Relaxed point defects in C11Ta5Tm6 (R-3m)

Each is one defect in a periodic cell, named by the atoms that it adds and removes. Nearby atoms may have rearranged, and its site needn't be the most stable one. Unless it was free, the lattice is the bulk crystal's, which may come from another functional.

O in place of one C atom (C76OTa35Tm42), relaxed in r2SCAN:
154
Lattice="8.2006 2.8408 0 1.6401 8.5223 0 1.6401 0.9469 30.5008" pbc="T T T"
O 0.002 0.002 0.001
C 6.558 5.646 0.008
C 4.893 8.546 0.008
C 8.238 8.536 0.008
Tm 1.626 0.942 1.46
Tm 3.282 3.789 1.465
Tm 6.576 3.779 1.46
Tm 1.644 6.647 1.461
Tm 4.929 6.623 1.484
Tm 8.205 6.639 1.483
Tm 6.553 9.469 1.484
C 3.283 1.895 3.031
C 1.641 4.736 3.031
C 4.922 4.737 3.031
C 8.201 4.726 3.021
C 3.274 7.583 3.021
C 6.562 7.577 3.036
C 8.211 10.422 3.021
Ta 1.646 2.848 4.234
Ta 4.915 2.843 4.234
Ta 3.285 5.677 4.234
Ta 6.556 5.678 4.242
Ta 4.921 8.532 4.242
Ta 8.209 8.52 4.242
Ta 9.842 11.365 4.236
C 1.644 0.946 5.47
C 3.282 3.789 5.466
C 6.563 3.792 5.47
C 1.639 6.629 5.47
C 4.921 6.629 5.466
C 8.204 6.63 5.466
C 6.561 9.472 5.466
Tm 3.281 1.895 6.993
Tm 1.643 4.737 6.993
Tm 4.923 4.735 6.993
Tm 8.204 4.736 6.99
Tm 3.282 7.576 6.99
Tm 6.562 7.577 6.994
Tm 8.202 10.418 6.99
C 1.642 2.843 8.53
C 4.922 2.842 8.53
C 3.282 5.683 8.53
C 6.562 5.683 8.53
C 4.922 8.523 8.53
C 8.202 8.524 8.53
C 9.842 11.364 8.53
Ta 1.642 0.947 9.746
Ta 3.282 3.789 9.746
Ta 6.563 3.789 9.745
Ta 4.922 6.63 9.745
Ta 8.202 6.63 9.745
Ta 6.562 9.47 9.745
Ta 9.842 9.471 9.746
C 3.282 1.895 10.968
C 1.642 4.736 10.968
C 4.922 4.736 10.968
C 8.202 4.736 10.968
C 3.282 7.577 10.968
C 6.562 7.576 10.968
C 8.202 10.417 10.968
Tm 1.642 2.842 12.498
Tm 4.922 2.842 12.498
Tm 3.282 5.683 12.498
Tm 6.562 5.683 12.498
Tm 4.922 8.523 12.498
Tm 8.202 8.523 12.498
Tm 9.842 11.364 12.498
C 1.641 0.948 14.031
C 3.282 3.789 14.031
C 6.562 3.789 14.031
C 4.922 6.629 14.031
C 8.202 6.629 14.032
C 6.562 9.47 14.032
C 9.842 9.47 14.031
Ta 3.282 1.895 15.251
Ta 1.642 4.736 15.251
Ta 4.922 4.736 15.251
Ta 8.202 4.736 15.251
Ta 3.282 7.576 15.251
Ta 6.563 7.576 15.251
Ta 8.202 10.417 15.251
C 1.642 2.841 16.471
C 4.922 2.841 16.47
C 3.282 5.682 16.471
C 6.562 5.682 16.471
C 4.922 8.523 16.471
C 8.202 8.523 16.471
C 9.842 11.364 16.471
Tm 1.642 0.948 18.004
Tm 3.282 3.789 18.005
Tm 6.562 3.789 18.004
Tm 4.922 6.629 18.005
Tm 8.202 6.629 18.004
Tm 6.562 9.47 18.004
Tm 9.842 9.47 18.004
C 3.282 1.895 19.534
C 4.922 4.735 19.534
C 8.202 4.735 19.534
C 3.282 7.576 19.534
C 6.562 7.576 19.534
C 9.842 7.576 19.534
C 8.202 10.417 19.534
Ta 1.642 2.841 20.757
Ta 4.922 2.842 20.757
Ta 3.282 5.682 20.757
Ta 6.562 5.682 20.757
Ta 4.921 8.523 20.757
Ta 8.202 8.523 20.756
Ta 9.843 11.364 20.757
C 1.642 0.947 21.972
C 3.282 3.788 21.972
C 6.562 3.788 21.972
C 4.922 6.629 21.972
C 8.202 6.629 21.972
C 6.562 9.47 21.972
C 9.842 9.469 21.972
Tm 3.283 1.894 23.512
Tm 4.922 4.735 23.508
Tm 8.202 4.736 23.512
Tm 3.281 7.576 23.512
Tm 6.562 7.577 23.509
Tm 9.841 7.575 23.509
Tm 8.204 10.416 23.509
C 4.923 2.84 25.036
C 3.281 5.682 25.036
C 6.563 5.683 25.036
C 9.845 5.683 25.032
C 4.921 8.52 25.032
C 8.202 8.523 25.036
C 9.84 11.366 25.032
Ta 1.641 0.947 26.266
Ta 3.274 3.791 26.26
Ta 6.562 3.78 26.26
Ta 4.927 6.634 26.26
Ta 8.198 6.635 26.268
Ta 6.568 9.469 26.268
Ta 9.837 9.464 26.268
C 3.273 1.89 27.481
C 4.922 4.735 27.466
C 8.211 4.729 27.481
C 3.283 7.586 27.48
C 6.562 7.575 27.471
C 9.844 7.576 27.471
C 8.202 10.417 27.471
Tm 4.931 2.844 29.018
Tm 3.279 5.673 29.018
Tm 6.555 5.689 29.019
Tm 9.84 5.665 29.041
Tm 4.907 8.534 29.041
Tm 8.202 8.523 29.036
Tm 9.857 11.37 29.042
C 3.249 3.774 30.494
C 6.59 3.766 30.494
C 4.927 6.668 30.494
